Relaxed structures from a DFT study of a Ge vacancy near the interface of SiO2 on Si0.75Ge0.25(001) strained to Si

They can include metastable forms and reference structures, such as a clean host or a free molecule. Learned potentials proposed many of the starting structures, and made any amorphous part.

A periodic cell (Ge19H6O69Si113), relaxed in HSE06:
207
Lattice="10.8886 0 0 0 10.8886 0 0.5327 0.1803 30.2467" pbc="T T T"
O 2.834 8.191 0.17
O 8.323 2.726 0.266
Si 4.418 4.132 0.647
Si 1.673 7.101 0.607
Si 3.947 9.316 0.645
Si 1.29 1.274 0.719
Si 7.255 1.574 0.77
Si 7.467 7.382 0.799
Si 9.159 9.112 0.767
Si 9.443 3.785 0.853
Si 2.828 5.427 1.864
Si 2.827 0.028 1.982
Si 8.334 5.525 1.999
Si 0.113 8.204 1.975
Si 5.59 8.213 1.965
Si 5.688 2.772 2.061
Si 8.3 10.863 2.101
Si 0.052 2.606 2.18
Si 4.217 1.4 3.322
Si 1.503 4.072 3.315
Si 4.208 6.789 3.279
Si 7.009 4.144 3.415
Si 9.723 6.813 3.385
Si 1.474 9.553 3.358
Si 6.864 9.572 3.414
Si 9.623 1.281 3.529
Si 2.866 2.747 4.693
Ge 5.54 5.451 4.747
Si 2.87 8.184 4.677
Si 8.324 8.213 4.692
Ge 5.514 0.037 4.804
Si 8.328 2.751 4.8
Ge 0.154 5.412 4.776
Ge 0.13 10.823 4.856
Si 4.174 4.062 6.118
Ge 6.973 6.868 6.103
Ge 1.521 1.398 6.166
Ge 6.946 1.414 6.206
Si 9.677 4.055 6.198
Ge 1.539 6.844 6.155
Si 4.152 9.518 6.154
Si 9.617 9.484 6.207
Si 5.541 2.799 7.542
Si 2.906 5.439 7.53
Si 8.283 5.441 7.501
Si 5.554 8.179 7.502
Si 0.149 2.738 7.593
Si 10.99 8.15 7.563
Si 2.858 10.896 7.563
Si 8.291 10.869 7.583
Si 4.208 1.43 8.891
Si 9.592 1.423 8.919
Si 1.567 4.091 8.916
Si 6.732 4.329 8.87
Si 4.441 6.623 8.863
Si 9.609 6.776 8.897
Si 1.53 9.468 8.886
Si 6.901 9.487 8.913
Si 2.979 8.071 10.24
Si 3.073 2.924 10.312
Si 8.166 2.882 10.264
Ge 11.005 5.405 10.269
Si 8.097 7.958 10.263
Ge 5.527 10.908 10.267
Ge 10.992 10.851 10.296
Ge 1.613 1.441 11.636
Si 9.512 9.382 11.6
Ge 6.884 1.441 11.695
Si 9.629 4.067 11.685
Si 4.563 4.401 11.745
Ge 6.588 6.426 11.699
Ge 1.542 6.785 11.663
Si 4.168 9.536 11.659
Si 8.226 10.81 12.947
Si 11.043 2.715 13
Si 10.929 8.103 12.974
Si 5.51 8.172 12.983
Si 8.283 5.383 13.094
Si 2.96 5.47 13.084
Si 2.86 10.899 13.096
Si 5.571 2.822 13.182
Si 9.622 1.275 14.206
Si 1.405 9.443 14.285
Si 1.577 4.039 14.355
Si 9.618 6.795 14.443
Si 4.229 6.928 14.438
Si 6.883 9.485 14.368
Si 4.184 1.419 14.518
Si 7.007 4.101 14.562
Si 10.884 10.749 15.564
Si 8.415 2.616 15.696
Ge 11.095 5.409 15.738
Si 2.767 8.204 15.732
Ge 5.77 5.744 15.844
Si 8.254 8.196 15.775
Ge 5.591 10.9 15.843
Si 3.025 2.957 15.911
O 1.05 0.861 16.315
Si 10.107 3.621 16.939
Si 7.309 1.138 17.118
Si 4.195 4.592 17.056
Si 1.792 6.569 17.095
Si 3.962 9.651 17.09
Si 9.403 9.732 17.056
Si 0.817 2.006 17.433
O 2.33 2.601 17.409
Ge 6.925 7.179 17.501
O 3.004 5.592 17.599
O 8.355 10.869 17.631
H 3.082 10.61 17.807
O 4.997 3.967 18.327
H 9.658 4.029 18.281
O 6.785 2.008 18.395
O 1.077 7.162 18.427
O 9.995 8.934 18.359
Si 5.333 8.581 18.608
O 11.197 1.259 18.773
Si 6.303 3.395 19.075
O 7.53 4.464 19.121
Si 10.615 7.657 19.146
O 9.569 6.411 19.189
Si 7.993 6.013 19.373
O 5.929 9.866 19.457
O 4.743 7.556 19.756
Si 10.913 1.264 20.358
O 5.835 3.094 20.575
O 11.028 8.157 20.625
O 9.326 1.206 20.727
O 0.663 2.622 20.919
O 4.63 0.793 21.012
O 7.738 6.304 20.962
Si 5.632 10.422 20.952
O 0.687 10.793 20.952
O 3.251 2.986 21.23
Si 4.705 2.35 21.448
Si 4.564 7.686 21.365
Si 10.917 9.453 21.582
O 7.029 10.918 21.565
O 1.59 4.98 21.651
O 3.044 7.276 21.724
Si 8.586 0.268 21.834
Si 1.784 3.362 21.802
O 4.932 9.212 21.779
O 9.337 9.726 21.828
O 5.531 6.698 22.188
Si 7.018 6.116 22.404
Si 2.33 6.093 22.56
O 6.969 4.563 22.87
O 5.204 2.537 22.976
O 0.761 9.175 22.983
O 8.736 0.951 23.281
O 1.542 2.83 23.303
O 3.47 5.273 23.361
O 7.723 6.961 23.593
O 1.337 6.722 23.658
Si 6.191 3.501 23.822
H 1.973 3.255 24.049
Si 0.657 8.092 24.17
O 10.018 7.772 24.496
Si 8.088 1.214 24.726
O 7.198 2.561 24.658
O 5.321 4.344 24.896
Si 3.916 5.125 24.894
Si 8.584 7.233 24.935
O 7.185 10.815 25.161
O 1.364 8.666 25.483
O 2.735 4.225 25.554
O 4.063 6.573 25.573
O 9.316 1.464 25.744
O 8.739 5.838 25.757
O 7.942 8.378 25.894
O 5.433 8.84 25.968
H 2.832 10.627 26.108
Si 6.876 9.57 26.159
O 0.757 2.7 26.406
Si 4.537 7.671 26.663
Si 2.137 9.459 26.658
Si 10.15 2.25 26.874
Si 2.03 3.583 26.857
O 9.357 3.628 27.218
Si 8.974 5.208 27.229
O 3.231 8.408 27.274
O 3.122 2.648 27.586
O 5.302 4.168 27.669
O 6.915 10.202 27.657
O 1.619 4.794 27.831
O 5.388 6.849 27.78
O 1.074 9.965 27.771
O 10.183 6.041 27.941
O 5.363 1.466 28.003
O 10.335 1.192 28.094
O 7.603 5.391 28.057
Si 4.57 2.846 28.268
Si 6.024 5.466 28.341
Si 6.155 0.251 28.736
Si 0.579 5.547 28.803
Si 11.018 10.78 28.797
O 9.924 9.762 29.435
O 1.389 6.741 29.527
H 7.723 7.32 29.613
O 5.116 10.212 29.562
O 7.226 0.952 29.712
O 4.412 3.157 29.85
O 10.913 4.483 29.873
O 5.778 5.382 29.947
H 2.383 2.405 30.006
O 0.971 0.368 30.085

A periodic cell (Ge19H6O69Si113, charge -1, net moment 1 μB), relaxed in HSE06:
207
Lattice="10.8886 0 0 0 10.8886 0 0.5327 0.1803 30.2467" pbc="T T T"
O 2.799 8.215 0.211
O 8.294 2.738 0.307
Si 4.387 4.143 0.683
Si 1.643 7.117 0.653
Si 3.918 9.34 0.687
Si 1.263 1.317 0.768
Si 7.222 1.589 0.82
Si 7.438 7.43 0.84
Si 9.139 9.149 0.817
Si 9.408 3.808 0.896
Si 2.788 5.436 1.91
Si 2.8 0.063 2.019
Si 8.294 5.558 2.028
Si 0.08 8.22 2.021
Si 5.561 8.251 2.022
Si 5.656 2.799 2.103
Si 10.895 2.629 2.237
Si 8.263 10.886 2.164
Si 4.189 6.796 3.308
Si 4.177 1.445 3.373
Si 1.445 4.103 3.393
Si 9.668 6.843 3.435
Si 1.451 9.576 3.387
Si 6.969 4.184 3.452
Si 6.821 9.611 3.497
Si 9.568 1.322 3.595
Si 2.854 8.191 4.683
Si 2.844 2.797 4.764
Ge 5.509 5.474 4.808
Si 8.262 8.215 4.769
Ge 5.484 0.12 4.879
Si 8.27 2.809 4.86
Ge 10.943 5.432 4.858
Ge 0.097 10.845 4.875
Ge 1.473 1.431 6.186
Si 4.172 4.095 6.22
Ge 6.933 6.848 6.219
Ge 1.514 6.861 6.157
Si 4.128 9.532 6.155
Si 9.577 9.518 6.228
Ge 6.878 1.545 6.317
Si 9.526 4.122 6.33
Si 5.525 8.234 7.539
Si 10.974 8.169 7.54
Si 2.81 10.883 7.535
Si 8.26 0.05 7.578
Si 10.963 2.767 7.592
Si 2.852 5.47 7.57
Si 5.517 2.926 7.765
Si 8.096 5.422 7.771
Si 4.161 1.371 8.86
Si 9.554 1.457 8.947
Si 1.514 4.065 8.908
Si 4.222 6.842 8.891
Si 9.636 6.799 8.88
Si 1.443 9.533 8.879
Si 6.924 9.542 8.906
Si 6.525 4.388 9.513
Si 2.852 8.2 10.249
Si 8.298 8.151 10.22
Si 2.898 2.722 10.264
Ge 10.996 5.4 10.261
Ge 5.528 10.916 10.26
Ge 10.955 10.897 10.285
Si 8.19 2.837 10.365
Si 4.524 4.037 11.344
Ge 6.923 6.542 11.334
Ge 1.574 6.745 11.638
Si 9.63 9.433 11.616
Si 4.202 9.518 11.648
Ge 1.566 1.333 11.654
Ge 6.929 1.351 11.735
Si 9.689 4.036 11.715
Si 3.126 5.35 12.835
Si 5.633 8.07 12.789
Si 11.093 2.681 13.018
Si 8.333 5.433 13
Si 10.986 8.067 12.961
Si 8.284 10.753 12.976
Si 5.539 2.76 13.082
Si 2.897 10.855 13.096
Si 9.656 1.253 14.219
Si 1.706 4.026 14.248
Si 4.331 6.828 14.246
Si 1.457 9.395 14.276
Si 6.905 9.392 14.302
Si 7.002 4.105 14.408
Si 9.669 6.763 14.415
Si 4.218 1.378 14.5
Si 8.392 2.629 15.617
Ge 0.304 5.372 15.637
Si 2.868 8.091 15.602
Si 10.928 10.704 15.553
Si 8.283 8.148 15.745
Ge 5.803 5.702 15.765
Ge 5.634 10.835 15.782
Si 3.072 2.935 15.878
O 1.081 0.788 16.357
Si 10.127 3.612 16.823
Si 4.244 4.571 17.013
Si 1.852 6.527 17.027
Si 4.016 9.551 16.999
Si 9.414 9.704 17.012
Si 7.328 1.125 17.059
Si 0.819 1.998 17.393
O 2.322 2.615 17.361
Ge 6.956 7.124 17.465
O 3.055 5.563 17.585
O 8.398 10.877 17.576
H 3.07 10.476 17.68
H 9.721 4.087 18.159
O 5.067 3.976 18.291
O 1.103 7.167 18.329
O 9.994 8.917 18.335
O 6.81 1.977 18.361
Si 5.362 8.534 18.569
O 11.202 1.325 18.776
Si 6.353 3.371 19.041
O 7.598 4.418 19.127
Si 10.653 7.641 19.086
O 9.614 6.39 19.178
Si 8.037 5.98 19.349
O 5.936 9.836 19.421
O 4.763 7.53 19.737
Si 10.924 1.275 20.353
O 5.861 3.074 20.54
O 11.085 8.147 20.566
O 9.338 1.21 20.738
O 7.769 6.282 20.944
Si 5.642 10.405 20.909
O 0.696 10.787 20.918
O 4.645 0.783 20.978
O 0.674 2.61 20.966
O 3.272 2.984 21.207
Si 4.584 7.673 21.341
Si 4.727 2.34 21.411
Si 10.932 9.434 21.526
O 7.039 10.901 21.53
O 1.608 4.968 21.681
O 3.069 7.26 21.721
O 4.939 9.205 21.749
Si 8.595 0.238 21.809
Si 1.816 3.35 21.816
O 9.346 9.695 21.759
O 5.56 6.701 22.175
Si 7.045 6.114 22.385
Si 2.351 6.093 22.573
O 5.22 2.531 22.944
O 6.977 4.565 22.865
O 0.746 9.161 22.946
O 8.741 0.873 23.282
O 1.618 2.809 23.322
O 3.488 5.276 23.382
O 7.752 6.956 23.581
O 1.359 6.737 23.666
Si 6.199 3.492 23.801
H 2.031 3.254 24.065
Si 0.662 8.107 24.159
O 10.032 7.771 24.52
O 7.219 2.549 24.617
Si 8.098 1.198 24.717
O 5.326 4.309 24.895
Si 3.936 5.119 24.912
Si 8.587 7.239 24.939
O 7.18 10.826 25.194
O 1.372 8.722 25.454
O 2.742 4.247 25.588
O 4.104 6.569 25.583
O 9.33 1.478 25.725
O 8.723 5.85 25.776
O 7.933 8.388 25.889
O 5.425 8.854 26.006
Si 6.872 9.579 26.189
H 2.841 10.644 26.172
O 0.752 2.726 26.419
Si 4.533 7.673 26.686
Si 2.124 9.467 26.674
Si 10.144 2.262 26.873
Si 2.026 3.601 26.886
O 9.337 3.633 27.218
Si 8.959 5.215 27.248
O 3.203 8.388 27.271
O 3.114 2.655 27.608
O 5.293 4.175 27.69
O 6.91 10.209 27.689
O 5.377 6.857 27.811
O 1.045 9.954 27.781
O 1.608 4.8 27.87
O 5.353 1.47 28.027
O 10.175 6.042 27.955
O 10.322 1.196 28.085
O 7.591 5.399 28.081
Si 4.562 2.852 28.295
Si 6.011 5.473 28.375
Si 6.141 0.255 28.772
Si 0.56 5.552 28.84
Si 11.015 10.801 28.814
O 9.922 9.807 29.485
O 1.365 6.749 29.564
O 5.096 10.213 29.587
H 7.674 7.381 29.653
O 7.203 0.962 29.753
O 4.403 3.164 29.873
O 10.875 4.491 29.9
O 5.751 5.391 29.975
O 1.001 0.426 30.061
H 2.358 2.496 30.104

A periodic cell (Ge19H6O69Si113, charge -2), relaxed in HSE06:
207
Lattice="10.8886 0 0 0 10.8886 0 0.5327 0.1803 30.2467" pbc="T T T"
O 2.801 8.217 0.193
O 8.281 2.754 0.287
Si 1.645 7.122 0.65
Si 4.385 4.144 0.69
Si 3.914 9.344 0.684
Si 1.259 1.327 0.772
Si 7.219 1.601 0.816
Si 7.432 7.439 0.845
Si 9.137 9.156 0.821
Si 9.396 3.816 0.892
Si 2.785 5.44 1.907
Si 2.797 0.066 2.016
Si 8.29 5.566 2.03
Si 0.082 8.225 2.017
Si 5.556 8.263 2.026
Si 5.653 2.799 2.109
Si 8.262 0.012 2.158
Si 10.879 2.634 2.233
Si 4.185 6.802 3.309
Si 4.176 1.436 3.377
Si 1.436 4.105 3.382
Si 9.674 6.848 3.431
Si 1.447 9.582 3.387
Si 6.967 4.186 3.456
Si 6.82 9.632 3.493
Si 9.56 1.33 3.603
Si 2.828 2.789 4.746
Si 2.848 8.199 4.685
Ge 5.505 5.48 4.809
Si 8.272 8.238 4.75
Ge 5.489 0.128 4.9
Si 8.265 2.815 4.874
Ge 10.943 5.433 4.858
Ge 0.094 10.852 4.879
Ge 1.465 1.435 6.198
Si 4.147 4.082 6.192
Ge 1.506 6.869 6.157
Ge 6.953 6.873 6.187
Si 4.127 9.53 6.164
Si 9.573 9.532 6.239
Si 9.518 4.142 6.339
Ge 6.863 1.575 6.351
Si 2.862 5.481 7.546
Si 5.511 8.198 7.532
Si 10.972 8.174 7.549
Si 2.816 10.888 7.544
Si 8.252 0.062 7.596
Si 10.95 2.774 7.602
Si 5.507 2.999 7.782
Si 8.052 5.424 7.758
Si 4.172 1.394 8.85
Si 1.526 4.073 8.897
Si 4.448 6.59 8.887
Si 9.619 6.788 8.861
Si 1.506 9.476 8.887
Si 6.913 9.521 8.899
Si 9.528 1.486 8.977
Si 6.249 4.682 9.564
Si 2.978 8.073 10.194
Si 8.286 8.126 10.225
Si 2.91 2.736 10.269
Si 8.088 2.953 10.32
Ge 10.99 5.396 10.252
Ge 5.532 10.92 10.251
Ge 10.978 10.874 10.269
Si 4.511 4.06 11.409
Ge 6.932 6.525 11.411
Ge 1.573 1.331 11.643
Ge 1.59 6.739 11.616
Si 9.628 9.428 11.604
Si 4.216 9.489 11.621
Ge 6.938 1.382 11.707
Si 9.673 4.023 11.694
Si 5.642 8.078 12.814
Si 3.098 5.347 12.868
Si 10.999 8.066 12.944
Si 11.09 2.677 13.002
Si 8.364 5.426 13.028
Si 8.284 10.766 12.957
Si 5.538 2.75 13.097
Si 2.908 10.837 13.074
Si 9.659 1.252 14.212
Si 1.691 4.014 14.264
Si 4.324 6.834 14.258
Si 1.462 9.395 14.269
Si 6.916 9.405 14.305
Si 7.012 4.096 14.415
Si 9.694 6.763 14.423
Si 4.221 1.364 14.501
Si 10.931 10.703 15.545
Si 8.398 2.62 15.625
Si 2.863 8.094 15.614
Ge 0.306 5.367 15.661
Si 8.295 8.15 15.741
Ge 5.803 5.695 15.763
Ge 5.642 10.835 15.794
Si 3.071 2.921 15.878
O 1.081 0.779 16.366
Si 10.126 3.606 16.84
Si 4.247 4.561 17.01
Si 1.859 6.518 17.038
Si 4.019 9.552 17.006
Si 9.423 9.7 17.01
Si 7.338 1.119 17.068
Si 0.823 1.995 17.394
O 2.329 2.604 17.372
Ge 6.959 7.122 17.456
O 3.065 5.556 17.597
O 8.408 10.869 17.591
H 3.088 10.476 17.71
H 9.719 4.056 18.186
O 5.068 3.961 18.292
O 10.011 8.915 18.338
O 6.827 1.97 18.378
O 1.116 7.153 18.353
Si 5.368 8.528 18.564
O 11.213 1.322 18.785
Si 6.357 3.366 19.04
O 7.596 4.42 19.139
Si 10.659 7.636 19.088
O 9.616 6.388 19.186
Si 8.034 5.986 19.344
O 5.942 9.827 19.43
O 4.767 7.527 19.741
Si 10.924 1.27 20.355
O 5.861 3.073 20.543
O 11.083 8.141 20.575
O 9.337 1.203 20.737
O 7.769 6.288 20.945
Si 5.643 10.399 20.911
O 0.694 10.784 20.927
O 4.647 0.778 20.985
O 0.667 2.602 20.985
O 3.27 2.975 21.211
Si 4.585 7.671 21.34
Si 4.729 2.337 21.41
Si 10.93 9.429 21.529
O 7.037 10.895 21.541
O 1.608 4.962 21.683
O 3.068 7.258 21.722
Si 8.594 0.234 21.811
Si 1.816 3.344 21.822
O 4.937 9.202 21.756
O 9.345 9.691 21.769
O 5.556 6.698 22.181
Si 7.045 6.116 22.382
Si 2.35 6.089 22.572
O 5.218 2.533 22.945
O 6.979 4.566 22.865
O 0.747 9.159 22.95
O 8.743 0.877 23.28
O 1.623 2.811 23.332
O 3.487 5.276 23.383
O 7.747 6.958 23.582
O 1.356 6.732 23.664
Si 6.198 3.494 23.8
H 2.039 3.26 24.072
Si 0.66 8.102 24.159
O 10.029 7.768 24.516
O 7.218 2.55 24.616
Si 8.099 1.2 24.715
O 5.327 4.313 24.893
Si 3.936 5.12 24.913
Si 8.584 7.239 24.939
O 7.182 10.826 25.189
O 1.371 8.711 25.455
O 2.743 4.247 25.587
O 4.102 6.572 25.581
O 9.332 1.482 25.72
O 8.72 5.85 25.771
O 7.935 8.391 25.887
O 5.426 8.854 26.001
Si 6.872 9.582 26.189
H 2.834 10.64 26.16
O 0.752 2.728 26.416
Si 4.535 7.674 26.685
Si 2.121 9.466 26.673
Si 10.144 2.264 26.872
Si 2.025 3.603 26.888
O 9.335 3.635 27.21
Si 8.959 5.217 27.246
O 3.205 8.392 27.268
O 3.113 2.658 27.605
O 5.291 4.179 27.684
O 6.909 10.215 27.684
O 5.379 6.858 27.806
O 1.039 9.955 27.772
O 1.605 4.806 27.863
O 10.176 6.047 27.943
O 5.351 1.472 28.016
O 10.32 1.196 28.078
O 7.589 5.4 28.074
Si 4.562 2.854 28.296
Si 6.01 5.472 28.377
Si 6.138 0.26 28.772
Si 0.557 5.559 28.84
Si 11.015 10.804 28.816
O 9.922 9.812 29.482
O 1.364 6.756 29.554
O 5.092 10.217 29.577
O 7.201 0.973 29.743
H 7.67 7.396 29.654
O 4.407 3.166 29.869
O 10.866 4.495 29.889
O 1.014 0.436 30.043
O 5.752 5.389 29.972
H 2.349 2.512 30.109

A periodic cell (Ge19H6O69Si113, charge -3, net moment 1 μB), relaxed in HSE06:
207
Lattice="10.8886 0 0 0 10.8886 0 0.5327 0.1803 30.2467" pbc="T T T"
O 2.824 8.197 0.178
O 8.319 2.72 0.28
Si 1.672 7.103 0.648
Si 4.42 4.135 0.679
Si 3.94 9.319 0.681
Si 1.296 1.289 0.755
Si 7.248 1.575 0.811
Si 7.468 7.394 0.818
Si 9.162 9.12 0.801
Si 9.433 3.784 0.887
Si 2.828 5.424 1.893
Si 2.823 0.035 2.016
Si 8.326 5.533 2.021
Si 0.108 8.204 2.012
Si 5.588 8.213 1.992
Si 5.681 2.778 2.095
Si 8.291 10.862 2.14
Si 0.042 2.606 2.213
Si 4.212 6.785 3.31
Si 4.211 1.41 3.365
Si 1.502 4.072 3.354
Si 7.001 4.157 3.446
Si 9.708 6.813 3.424
Si 1.476 9.551 3.394
Si 6.854 9.566 3.457
Si 9.609 1.289 3.569
Si 2.875 2.767 4.749
Si 2.874 8.176 4.707
Ge 5.509 0.043 4.843
Si 8.311 2.765 4.835
Ge 0.144 5.412 4.812
Ge 5.538 5.455 4.799
Si 8.298 8.194 4.751
Ge 0.124 10.825 4.884
Ge 1.516 1.404 6.197
Ge 6.918 1.444 6.248
Si 4.182 4.08 6.202
Si 9.644 4.079 6.242
Ge 1.553 6.827 6.189
Ge 6.953 6.855 6.199
Si 4.164 9.501 6.188
Si 9.608 9.484 6.236
Si 11.017 2.747 7.605
Si 5.568 2.834 7.634
Si 8.238 5.399 7.605
Si 2.932 5.484 7.612
Si 10.996 8.145 7.571
Si 5.506 8.156 7.588
Si 2.855 10.881 7.574
Si 8.28 10.888 7.592
Si 4.183 1.421 8.899
Si 9.599 1.411 8.949
Si 1.561 4.072 8.922
Si 9.612 6.795 8.908
Si 1.504 9.486 8.913
Si 6.919 9.497 8.92
Si 4.447 6.619 9.042
Si 6.703 4.337 9.084
Si 2.947 8.11 10.232
Si 2.986 2.834 10.342
Si 8.198 2.849 10.276
Ge 11.005 5.403 10.264
Si 8.187 8.053 10.292
Ge 5.527 10.909 10.264
Ge 10.983 10.854 10.31
Ge 6.642 6.461 11.395
Si 4.528 4.305 11.453
Ge 1.573 1.396 11.626
Si 9.555 9.42 11.596
Ge 6.88 1.436 11.705
Si 9.632 4.075 11.696
Ge 1.558 6.771 11.66
Si 4.181 9.529 11.666
Si 5.616 8.142 12.874
Si 8.228 10.803 12.948
Si 11.049 2.716 12.998
Si 3.02 5.361 12.953
Si 8.26 5.481 12.992
Si 10.938 8.093 12.961
Si 5.471 2.845 13.078
Si 2.867 10.897 13.09
Si 9.621 1.278 14.198
Si 1.596 4.063 14.32
Si 4.268 6.889 14.289
Si 1.421 9.428 14.269
Si 6.854 9.482 14.345
Si 6.984 4.119 14.417
Si 9.62 6.774 14.416
Si 4.195 1.427 14.504
Si 10.889 10.735 15.54
Si 8.364 2.639 15.629
Si 2.81 8.142 15.646
Ge 11.105 5.409 15.716
Si 8.252 8.195 15.736
Ge 5.762 5.721 15.761
Ge 5.585 10.899 15.837
Si 3.017 2.963 15.884
O 1.04 0.817 16.357
Si 10.071 3.623 16.88
Si 4.202 4.596 17.014
Si 3.966 9.597 17.043
Si 9.387 9.732 17.014
Si 7.303 1.15 17.084
Si 1.815 6.553 17.054
Si 0.791 2.024 17.395
O 2.3 2.623 17.393
Ge 6.918 7.158 17.444
O 3.028 5.596 17.614
O 8.37 10.894 17.611
H 3.053 10.507 17.79
H 9.645 4.006 18.243
O 5.019 3.98 18.301
O 9.983 8.95 18.349
O 6.814 2.009 18.405
O 1.093 7.182 18.389
Si 5.34 8.551 18.566
O 11.192 1.326 18.786
Si 6.316 3.402 19.043
Si 10.624 7.665 19.092
O 7.542 4.467 19.156
O 9.581 6.418 19.19
Si 7.993 6.032 19.334
O 5.929 9.839 19.45
O 4.762 7.542 19.759
Si 10.897 1.282 20.348
O 5.822 3.105 20.552
O 11.043 8.159 20.59
O 9.31 1.213 20.735
O 7.744 6.326 20.949
Si 5.626 10.411 20.923
O 0.669 10.805 20.94
O 4.629 0.79 20.999
O 0.633 2.616 20.986
O 3.239 2.972 21.239
Si 4.707 2.35 21.417
Si 4.576 7.686 21.352
Si 10.908 9.448 21.537
O 7.015 10.911 21.567
O 1.591 4.975 21.67
O 3.057 7.273 21.731
Si 8.574 0.253 21.816
Si 1.781 3.355 21.822
O 4.921 9.217 21.778
O 9.327 9.712 21.799
O 5.54 6.714 22.21
Si 7.032 6.131 22.382
Si 2.334 6.097 22.56
O 6.977 4.577 22.864
O 5.209 2.543 22.952
O 0.744 9.177 22.952
O 8.734 0.91 23.281
O 1.568 2.843 23.338
O 3.467 5.277 23.374
O 7.748 6.962 23.586
O 1.336 6.733 23.654
Si 6.194 3.505 23.797
H 2.01 3.283 24.068
Si 0.661 8.111 24.151
O 10.029 7.794 24.519
O 7.205 2.561 24.628
Si 8.092 1.212 24.718
O 5.324 4.333 24.885
Si 3.927 5.127 24.901
Si 8.591 7.243 24.935
O 7.183 10.828 25.185
O 1.392 8.704 25.445
O 2.742 4.242 25.575
O 4.087 6.577 25.571
O 9.326 1.483 25.724
O 8.751 5.851 25.76
O 7.937 8.387 25.889
O 5.431 8.851 25.989
H 2.854 10.633 26.142
Si 6.876 9.58 26.183
O 0.765 2.71 26.415
Si 4.54 7.671 26.676
Si 2.136 9.463 26.661
Si 10.154 2.255 26.873
Si 2.037 3.591 26.879
O 9.356 3.634 27.204
Si 8.983 5.216 27.236
O 3.218 8.393 27.266
O 3.135 2.65 27.586
O 5.312 4.167 27.666
O 1.05 9.958 27.749
O 6.917 10.206 27.677
O 5.39 6.845 27.785
O 1.621 4.795 27.852
O 10.198 6.042 27.938
O 5.366 1.462 28.008
O 7.605 5.397 28.046
O 10.326 1.184 28.075
Si 4.581 2.847 28.284
Si 6.028 5.462 28.358
Si 6.151 0.251 28.77
Si 0.577 5.545 28.837
Si 11.024 10.787 28.807
O 1.388 6.739 29.549
O 9.938 9.78 29.457
H 7.729 7.346 29.623
O 5.106 10.207 29.571
O 7.222 0.962 29.729
O 4.425 3.166 29.852
O 10.886 4.471 29.871
O 1.023 0.406 30.036
O 5.784 5.377 29.952
H 2.396 2.446 30.069
